Relaxed structures: P63/mmc PdTe(10-10) on P213 RuSi(110)

4 cells of PdTe(10-10) on 3 of RuSi(110), with [1-210] along [1-11]; the film is strained by +0.9% and −2.4% in the plane and +1.3% along its normal. The learned potential PET-MAD placed the film on the substrate, for up to three pairs of terminations. DFT then relaxed up to 6 Å on each side of the interface, with the rest of the substrate held and the rest of the film rigid, and the same atoms of each slab alone.

The interface (32 Pd, 84 Ru, 84 Si and 32 Te atoms), relaxed in r2SCAN+rVV10:
232
Lattice="4.7012 6.6485 0 -9.4023 6.6485 0 0 0 50.4" pbc="T T F"
Si -1.858 3.233 6.703
Si -6.56 9.882 6.703
Si -1.858 9.882 6.703
Ru 0.525 2.634 7.226
Ru -4.176 9.282 7.226
Ru 0.525 9.282 7.226
Si -7.508 7.293 7.375
Si -2.806 7.293 7.375
Si 1.895 7.293 7.375
Ru -5.184 6.753 7.973
Ru -0.482 6.753 7.973
Ru 4.219 6.753 7.973
Ru -2.796 4.997 8.098
Ru 1.905 4.997 8.098
Ru -2.796 11.646 8.098
Si -5.087 4.452 8.64
Si -0.386 4.452 8.64
Si -5.087 11.101 8.64
Ru -1.781 2.418 8.913
Ru -6.482 9.067 8.913
Ru -1.781 9.067 8.913
Si 0.439 1.733 9.44
Si -4.262 8.382 9.44
Si 0.439 8.382 9.44
Si -6.613 6.608 9.889
Si -1.912 6.608 9.889
Si 2.789 6.608 9.889
Si -2.746 3.952 10.481
Si 1.956 3.952 10.481
Ru -4.156 5.855 10.485
Ru 0.545 5.855 10.485
Si -2.746 10.601 10.481
Ru -4.156 12.504 10.485
Ru -0.555 3.335 11.297
Ru -5.256 9.983 11.297
Ru -0.555 9.983 11.297
Ru -7.604 8.311 11.372
Ru -2.903 8.311 11.372
Ru 1.798 8.311 11.372
Si -0.413 1.078 12.144
Ru -6.487 5.785 12.144
Ru -1.786 5.785 12.144
Ru 2.915 5.785 12.144
Si -5.114 7.727 12.144
Si -0.413 7.727 12.144
Si -4.288 4.986 12.727
Si 0.413 4.986 12.727
Si -4.288 11.635 12.727
Si -1.938 3.324 13.222
Si -6.639 9.973 13.222
Si -1.938 9.973 13.222
Ru 0.565 2.526 13.806
Si -7.465 7.232 13.806
Si -2.763 7.232 13.806
Si 1.938 7.232 13.806
Ru -4.136 9.174 13.806
Ru 0.565 9.174 13.806
Ru -5.266 6.649 14.605
Ru -0.565 6.649 14.605
Ru 4.136 6.649 14.605
Ru -2.915 4.986 14.669
Ru 1.786 4.986 14.669
Ru -2.915 11.635 14.669
Ru -1.786 2.461 15.468
Si -5.114 4.403 15.468
Si -0.413 4.403 15.468
Ru -6.487 9.109 15.468
Ru -1.786 9.109 15.468
Si -5.114 11.051 15.468
Si 0.413 1.662 16.052
Si -4.288 8.311 16.052
Si 0.413 8.311 16.052
Si -6.639 6.649 16.546
Si -1.938 6.649 16.546
Si 2.763 6.649 16.546
Si -2.763 3.908 17.13
Si 1.938 3.908 17.13
Ru -4.136 5.85 17.13
Ru 0.565 5.85 17.13
Si -2.763 10.556 17.13
Ru -4.136 12.498 17.13
Ru -0.565 3.324 17.929
Ru -5.266 9.973 17.929
Ru -0.565 9.973 17.929
Ru -7.616 8.311 17.994
Ru -2.915 8.311 17.994
Ru 1.786 8.311 17.994
Si -0.413 1.078 18.792
Ru -6.487 5.785 18.792
Ru -1.786 5.785 18.792
Ru 2.915 5.785 18.792
Si -5.114 7.727 18.792
Si -0.413 7.727 18.792
Si -4.288 4.986 19.376
Si 0.413 4.986 19.376
Si -4.288 11.635 19.376
Si -1.938 3.324 19.871
Si -6.639 9.973 19.871
Si -1.938 9.973 19.871
Ru 0.565 2.526 20.454
Si -7.465 7.232 20.454
Si -2.763 7.232 20.454
Si 1.938 7.232 20.454
Ru -4.136 9.174 20.454
Ru 0.565 9.174 20.454
Ru -2.915 4.986 21.318
Ru 1.786 4.986 21.318
Ru -5.266 6.649 21.253
Ru -0.565 6.649 21.253
Ru 4.136 6.649 21.253
Ru -2.915 11.635 21.318
Ru -1.786 2.461 22.116
Si -5.114 4.403 22.116
Si -0.413 4.403 22.116
Ru -6.487 9.109 22.116
Ru -1.786 9.109 22.116
Si -5.114 11.051 22.116
Si 0.413 1.662 22.7
Si -4.288 8.311 22.7
Si 0.413 8.311 22.7
Si -6.639 6.649 23.195
Si -1.938 6.649 23.195
Si 2.763 6.649 23.195
Si -2.763 3.908 23.779
Si 1.938 3.908 23.779
Ru -4.136 5.85 23.779
Ru 0.565 5.85 23.779
Si -2.763 10.556 23.779
Ru -4.136 12.498 23.779
Ru -0.546 3.325 24.572
Ru -7.611 8.303 24.637
Ru -2.911 8.313 24.639
Ru 1.799 8.305 24.626
Ru -5.28 9.981 24.578
Ru -0.556 9.967 24.551
Ru -6.512 5.751 25.376
Ru -1.784 5.779 25.426
Si -0.407 7.7 25.407
Si -0.413 1.067 25.464
Ru 2.91 5.797 25.471
Si -5.088 7.711 25.451
Si -4.289 5.029 26.004
Si 0.425 5.001 26.054
Si -4.281 11.657 26.067
Si -1.932 3.244 26.463
Si -6.628 9.939 26.537
Si -1.915 9.972 26.493
Si -7.456 7.237 26.969
Ru 0.532 9.151 27.037
Ru 0.553 2.502 27.116
Si -2.787 7.226 27.121
Ru -4.131 9.269 27.085
Si 1.907 7.172 27.246
Ru -5.226 6.71 27.741
Ru -2.878 4.912 27.895
Ru 1.827 4.892 27.979
Ru -0.577 6.622 27.951
Ru 4.182 6.661 27.978
Ru -2.846 11.669 28.03
Si -5.1 4.439 28.515
Si -0.409 4.246 28.628
Ru -1.973 2.419 28.712
Ru -1.775 9.078 28.714
Ru -6.469 9.082 28.788
Si -5.079 11.091 28.752
Si -4.25 8.297 29.245
Si 0.491 8.302 29.311
Si -7.859 7.161 29.355
Te -2.001 6.063 30.192
Pd -3.73 3.977 30.421
Te -1.059 0.777 30.47
Pd -5.715 6.79 30.494
Te 1.687 4.104 30.559
Te -2.273 10.767 30.635
Pd -5.027 10.306 31.026
Pd -0.964 3.543 31.093
Pd -3.211 8.176 31.314
Pd -0.518 8.505 31.447
Pd -8.158 7.8 31.69
Pd 1.567 6.561 31.906
Te -3.069 2.507 32.816
Te -5.597 8.28 32.791
Te -0.581 5.451 33.04
Te -3.839 12.039 32.963
Te -4.453 5.379 33.969
Te -2.07 8.674 33.974
Te 0.345 2.063 34.179
Te 2.644 5.412 34.189
Pd -2.161 11.229 35.016
Pd -2.073 6.211 35.21
Pd -4.437 7.801 35.277
Pd 2.598 7.937 35.321
Pd 0.254 9.622 35.258
Pd 0.314 4.546 35.4
Pd -6.73 9.524 35.362
Pd -4.456 12.914 35.431
Te -2.079 3.739 36.525
Te -6.78 7.063 36.525
Te 0.272 7.063 36.525
Te -4.43 10.387 36.525
Te 1.447 3.737 37.721
Te -3.254 7.061 37.721
Te 3.798 7.061 37.721
Te -0.904 10.386 37.721
Pd -0.902 2.902 38.945
Pd -3.268 4.579 38.944
Pd -5.604 6.227 38.945
Pd 1.448 6.227 38.945
Pd -7.969 7.903 38.944
Pd -0.917 7.903 38.944
Pd -3.253 9.551 38.945
Pd -5.618 11.227 38.944
Te -0.91 5.403 40.115
Te -5.611 8.727 40.115
Te 1.441 8.727 40.115
Te -3.261 12.051 40.115
Te 0.264 2.078 41.476
Te -4.438 5.403 41.476
Te 2.614 5.403 41.476
Te -2.087 8.727 41.476
Pd 0.239 4.588 42.528
Pd -2.065 6.218 42.525
Pd -4.462 7.912 42.528
Pd 2.59 7.912 42.528
Pd -6.766 9.543 42.525
Pd 0.286 9.543 42.525
Pd -2.111 11.236 42.528
Pd -4.415 12.867 42.525
Te -2.086 3.741 43.766
Te -6.787 7.065 43.766
Te 0.264 7.065 43.766
Te -4.437 10.389 43.766

The strained slab of P63/mmc PdTe(10-10) alone (32 Pd and 32 Te atoms), relaxed in r2SCAN+rVV10:
64
Lattice="4.7012 6.6485 0 -9.4023 6.6485 0 0 0 26.88" pbc="T T F"
Te 1.422 3.74 6.848
Te -3.279 7.065 6.846
Te 3.773 7.065 6.847
Te -0.929 10.389 6.847
Pd -0.916 2.9 8.061
Pd -3.288 4.578 8.057
Pd -5.617 6.225 8.061
Pd 1.435 6.225 8.061
Pd -7.99 7.902 8.059
Pd -0.938 7.902 8.057
Pd -3.267 9.549 8.061
Pd -5.639 11.226 8.059
Te -0.926 5.401 9.106
Te -5.627 8.725 9.106
Te 1.424 8.726 9.105
Te -3.276 12.049 9.106
Te 0.254 2.075 10.465
Te -4.447 5.399 10.465
Te 2.604 5.4 10.465
Te -2.096 8.723 10.465
Pd 0.254 4.568 11.608
Pd -2.093 6.228 11.608
Pd -4.447 7.893 11.607
Pd 2.604 7.893 11.608
Pd -6.794 9.552 11.609
Pd 0.258 9.552 11.608
Pd -2.097 11.217 11.607
Pd -4.444 12.876 11.608
Te -2.091 3.734 12.844
Te -6.793 7.058 12.844
Te 0.259 7.058 12.844
Te -4.442 10.382 12.844
Te 1.435 3.733 14.04
Te -3.266 7.057 14.04
Te 3.785 7.057 14.04
Te -0.916 10.381 14.04
Pd -0.915 2.898 15.264
Pd -3.28 4.575 15.263
Pd -5.616 6.222 15.264
Pd 1.436 6.222 15.264
Pd -7.981 7.899 15.263
Pd -0.929 7.899 15.263
Pd -3.265 9.546 15.264
Pd -5.63 11.223 15.263
Te -0.922 5.398 16.433
Te -5.623 8.722 16.433
Te 1.428 8.722 16.433
Te -3.273 12.047 16.433
Te 0.251 2.074 17.795
Te -4.45 5.398 17.795
Te 2.602 5.398 17.795
Te -2.099 8.722 17.795
Pd 0.227 4.583 18.847
Pd -2.077 6.214 18.844
Pd -4.474 7.907 18.847
Pd 2.578 7.907 18.847
Pd -6.778 9.538 18.844
Pd 0.274 9.538 18.844
Pd -2.123 11.232 18.847
Pd -4.428 12.862 18.844
Te -2.099 3.736 20.085
Te -6.8 7.06 20.085
Te 0.252 7.06 20.085
Te -4.449 10.385 20.085
